Relaxed surfaces of Sr2TiAl2O7 (P-421m)

Miller indices refer to the conventional cell with roughly a = 8.0 Å, c = 5.3 Å. A slab's termination, or an adsorbate's site, needn't be the most stable one. Unless it was free, the lattice is the bulk crystal's, which may come from another functional.

A (201) slab (16 Al, 56 O, 16 Sr and 8 Ti atoms), relaxed in r2SCAN:
96
Lattice="8.0138 0 0 0 13.3295 0 0 0 28.6961" pbc="T T F"
O 5.415 1.899 7.986
O 7.24 4.415 8.303
O 6.624 8.124 8.396
Al 6.63 2.922 8.818
Al 5.176 8.976 8.756
O 3.954 7.816 8.882
Sr 5.505 5.746 9.135
Sr 6.98 12.154 9.197
O 0.573 10.156 9.264
O 5.075 10.557 9.297
Ti 4.324 1.869 9.463
Ti 0.005 8.54 9.552
O 1.292 7.238 9.674
O 1.131 12.987 9.775
O 7.784 2.251 9.937
O 2.557 2.257 9.956
O 4.814 0.261 10.138
O 5.281 3.256 10.107
Sr 1.008 4.723 10.051
Sr 2.701 11.225 10.171
Al 1.137 1.263 10.341
Al 2.901 7.636 10.271
O 3.475 6.067 10.954
O 6.879 5.569 11.067
O 7.162 8.511 11.199
O 2.98 8.95 11.39
O 6.756 12.344 11.66
Al 5.208 13.249 11.818
Al 6.923 6.966 12.044
O 0.882 1.089 12.163
Sr 6.769 3.185 12.221
O 4.104 11.97 12.228
Sr 5.286 9.784 12.312
O 1.203 4.199 12.662
Ti 4.059 6.058 12.694
O 1.467 11.505 12.729
Ti 0.186 12.802 12.671
O 5.224 1.303 12.83
O 5.388 7.28 12.919
Sr 2.827 2.31 13.258
O 4.727 4.471 13.275
O 0.073 6.889 13.316
Sr 1.37 9.012 13.382
Al 3.005 11.908 13.569
Al 1.153 5.574 13.693
O 2.704 6.465 13.829
O 6.917 9.818 14.15
O 3.479 10.339 14.332
O 7.486 12.787 14.364
O 2.911 13.308 14.546
O 6.711 3.331 14.867
Al 5.16 4.223 15.003
Al 7.012 11.218 15.127
Sr 5.377 0.784 15.314
O 4.08 2.907 15.381
O 0.72 5.325 15.421
Sr 6.834 7.486 15.438
O 1.381 2.516 15.777
O 1.217 8.493 15.866
Ti 0.052 3.738 16.002
O 5.21 5.598 16.034
Ti 4.193 10.323 16.025
O 5.474 11.621 15.967
Sr 1.279 0.012 16.384
Sr 2.762 6.611 16.475
O 4.889 8.707 16.534
O 0.097 11.155 16.468
Al 2.916 2.83 16.652
Al 1.201 9.876 16.878
O 2.749 10.782 17.036
O 6.987 0.847 17.306
O 3.156 1.285 17.497
O 2.872 4.227 17.629
O 7.482 3.73 17.743
Al 6.908 2.16 18.425
Al 5.144 8.533 18.355
Sr 6.708 11.901 18.525
Sr 5.015 5.073 18.645
O 1.274 6.54 18.589
O 0.807 9.535 18.558
O 6.564 7.539 18.741
O 3.777 7.546 18.759
O 5.138 10.139 18.921
O 5.299 2.558 19.023
Ti 4.012 1.256 19.144
Ti 0.317 7.927 19.233
O 1.068 12.569 19.399
O 4.579 12.97 19.432
Sr 2.973 10.972 19.499
Sr 1.498 4.05 19.561
O 7.961 1.98 19.815
Al 1.169 0.82 19.94
Al 2.623 6.875 19.878
O 2.617 1.673 20.3
O 3.233 5.381 20.393
O 1.409 7.897 20.71

A (101) slab (12 Al, 42 O, 12 Sr and 6 Ti atoms), relaxed in r2SCAN:
72
Lattice="8.0138 0 0 0 9.6221 0 0 0 28.9265" pbc="T T F"
O 6.837 6.481 7.596
O 4.118 5.356 8.236
Sr 1.146 2.281 8.57
O 1.331 4.728 8.569
Al 5.452 6.285 8.675
Ti 0.076 6.065 8.807
O 6.947 2.286 9.275
Al 2.941 4.835 9.358
O 0.637 7.598 9.435
O 3.193 3.058 9.631
O 5.123 7.638 9.7
Sr 6.822 9.409 9.756
O 6.718 5.252 9.916
O 1.271 0.77 10.521
Al 6.789 3.512 10.468
Sr 2.763 8.258 10.468
O 2.888 5.68 10.881
O 4.627 0.775 11.049
Ti 3.962 2.47 11.149
O 5.368 3.543 11.572
O 0.063 3.227 11.67
Al 1.11 1.824 11.878
Sr 5.196 6.161 11.869
O 6.682 8.869 12.148
O 2.655 2.543 12.429
Al 5.112 0.013 12.587
Sr 1.346 5.084 12.743
O 4.058 8.262 12.67
O 1.384 7.751 12.932
Ti 0.026 8.898 13.334
O 0.598 1.009 13.401
O 6.861 5.594 13.63
Al 2.91 7.802 13.875
O 5.161 1.021 13.973
Sr 6.737 2.995 14.03
O 3.319 6.054 14.037
Sr 2.73 1.733 14.896
O 7.326 8.295 14.889
O 1.154 3.706 14.953
Al 6.917 6.548 15.051
O 2.854 8.756 15.297
O 4.605 3.718 15.526
Ti 4.033 5.452 15.592
O 5.391 6.599 15.994
Sr 5.353 9.265 16.183
Al 1.105 4.715 16.339
O 0.051 6.087 16.257
O 6.662 2.184 16.498
O 2.675 5.481 16.778
Al 5.117 2.903 17.048
Sr 1.189 8.189 17.057
O 4.07 1.5 17.257
O 1.361 1.184 17.354
Ti 7.969 2.258 17.777
O 0.62 3.952 17.877
O 6.895 8.669 18.045
O 5.278 3.957 18.406
Al 2.782 1.215 18.458
Sr 6.77 6.092 18.459
O 2.711 9.098 19.011
Sr 2.815 4.94 19.171
O 1.116 6.712 19.226
O 7.2 1.669 19.295
O 4.644 6.751 19.491
Al 6.948 9.515 19.569
O 2.94 2.441 19.651
Ti 4.083 8.284 20.12
Al 1.445 8.065 20.252
O 5.338 -0.001 20.357
Sr 5.152 2.446 20.357
O 0.111 8.993 20.69
O 2.83 7.869 21.33

A (001) slab (8 Al, 28 O, 8 Sr and 4 Ti atoms), relaxed in r2SCAN:
48
Lattice="8.0138 0 0 0 8.0138 0 0 0 25.9436" pbc="T T F"
Sr 2.797 1.21 8.079
Sr 5.217 6.804 8.079
O 5.05 1.043 8.772
O 2.963 6.97 8.772
O 0.792 1.302 9.347
O 2.705 3.215 9.347
O 5.308 4.799 9.347
O 7.222 6.712 9.347
O 0 4.007 9.395
Al 1.081 2.926 10.115
Al 6.933 5.088 10.115
Ti 0 0 10.326
Ti 4.007 4.007 10.326
Al 5.139 1.132 10.499
Al 2.875 6.882 10.499
O 4.007 0 11.201
O 6.675 0.731 11.306
O 4.738 2.668 11.306
O 3.275 5.346 11.306
O 1.339 7.282 11.306
O 1.169 2.838 11.838
O 6.845 5.176 11.838
Sr 6.762 2.755 12.908
Sr 1.252 5.259 12.908
Sr 2.755 1.252 13.036
Sr 5.259 6.762 13.036
O 5.176 1.169 14.106
O 2.838 6.845 14.106
O 0.731 1.339 14.638
O 2.668 3.275 14.638
O 5.346 4.738 14.638
O 7.282 6.675 14.638
O 0 4.007 14.743
Al 1.132 2.875 15.445
Al 6.882 5.139 15.445
Ti 0 0 15.618
Ti 4.007 4.007 15.618
Al 5.088 1.081 15.828
Al 2.926 6.933 15.828
O 4.007 0 16.549
O 6.712 0.792 16.597
O 4.799 2.705 16.597
O 3.215 5.308 16.597
O 1.302 7.222 16.597
O 1.043 2.963 17.172
O 6.97 5.05 17.172
Sr 6.804 2.797 17.864
Sr 1.21 5.217 17.864

A (301) slab (20 Al, 70 O, 20 Sr and 10 Ti atoms), relaxed in r2SCAN with the first 48 atoms held:
120
Lattice="8.0138 0 0 0 17.8744 0 0 0 28.3103" pbc="T T F"
Al 2.89 5.259 12.085
O 5.355 0.578 12.196
Sr 6.75 14.347 12.324
Ti 4.007 17.246 12.364
Sr 1.264 2.366 12.453
O 6.666 10.101 12.49
Al 5.124 11.022 12.475
O 1.163 15.363 12.721
O 0 0.185 12.773
O 7.322 6.221 12.825
O 0.691 12.19 12.803
O 2.844 6.768 12.893
O 6.851 3.292 13.029
O 3.315 3.839 13.097
O 4.698 15.744 13.119
O 4.007 9.875 13.15
O 5.17 12.572 13.201
Al 1.117 16.913 13.447
O 2.659 17.833 13.432
Sr 5.271 7.694 13.47
Ti 0 10.689 13.558
Sr 2.743 13.587 13.598
O 1.348 9.481 13.726
Al 6.897 4.8 13.838
Al 2.89 10.02 14.473
O 5.355 5.339 14.584
Sr 6.75 1.233 14.712
Ti 4.007 4.132 14.752
Sr 1.264 7.127 14.841
O 6.666 14.862 14.878
Al 5.124 15.782 14.863
O 1.163 2.249 15.109
O 0 4.945 15.16
O 7.322 10.982 15.213
O 0.691 16.951 15.191
O 2.844 11.529 15.281
O 6.851 8.052 15.417
O 4.698 2.63 15.507
O 3.315 8.599 15.485
O 4.007 14.635 15.538
O 5.17 17.332 15.589
Al 1.117 3.799 15.835
O 2.659 4.719 15.82
Sr 5.271 12.454 15.858
Ti 0 15.449 15.946
Sr 2.743 0.473 15.986
O 1.348 14.242 16.114
Al 6.897 9.561 16.225
O 6.546 0.651 7.718
Al 5.09 1.518 8.002
O 0.789 2.559 8.119
O 3.924 0.318 8.319
O 7.205 14.744 8.292
O 5.277 12.293 8.431
O 4.799 3.079 8.517
Ti 0.014 1.163 8.73
Sr 5.487 16.26 8.838
Sr 2.567 3.732 9.055
Al 6.541 13.402 9.076
O 1.244 17.713 9.108
Al 2.823 0.378 9.677
Ti 4.216 12.531 9.913
Sr 0.987 15.389 9.957
O 6.695 5.369 10.098
Sr 6.947 9.513 10.127
Al 5.25 6.228 10.341
O 7.664 12.891 10.314
O 5.202 13.991 10.271
O 7.248 1.486 10.408
O 2.459 12.989 10.447
O 0.568 7.53 10.511
O 2.841 1.867 10.576
O 1.078 10.402 10.585
O 3.988 5.156 10.707
O 5.111 7.861 10.693
O 6.88 16.416 10.743
O 3.384 16.87 10.682
O 4.707 11 10.77
Al 1.028 12.062 10.956
Sr 5.302 2.91 11.103
Ti 0.052 5.996 11.145
O 1.405 4.733 11.266
Sr 2.642 8.788 11.273
Al 6.912 0.09 11.456
Al 2.905 14.73 16.855
Sr 6.649 6.032 17.037
O 5.412 10.087 17.044
Ti 4.059 8.824 17.165
Sr 1.296 11.91 17.208
Al 5.035 2.758 17.354
O 0.7 3.82 17.54
O 1.105 6.96 17.618
O 7.995 9.665 17.603
O 7.391 15.825 17.629
O 2.873 16.279 17.567
O 5.085 4.418 17.725
O 6.848 12.953 17.734
O 4.575 7.29 17.799
O 6.466 1.831 17.863
O 3.241 13.334 17.903
O 1.195 0.829 18.04
O 3.657 1.929 17.997
Al 1.243 8.592 17.97
Sr 2.94 5.307 18.183
O 2.688 9.451 18.213
Ti 0.209 2.289 18.398
Sr 4.994 17.306 18.354
Al 6.83 14.442 18.633
Al 2.534 1.419 19.235
O 5.251 14.982 19.202
Sr 6.574 11.088 19.256
Sr 1.48 16.435 19.472
Ti 4.021 13.657 19.58
O 0.792 11.741 19.794
O 1.27 2.528 19.88
O 3.198 0.076 20.018
O 7.931 14.502 19.992
O 4.796 12.261 20.191
Al 1.083 13.302 20.309
O 2.54 14.169 20.592
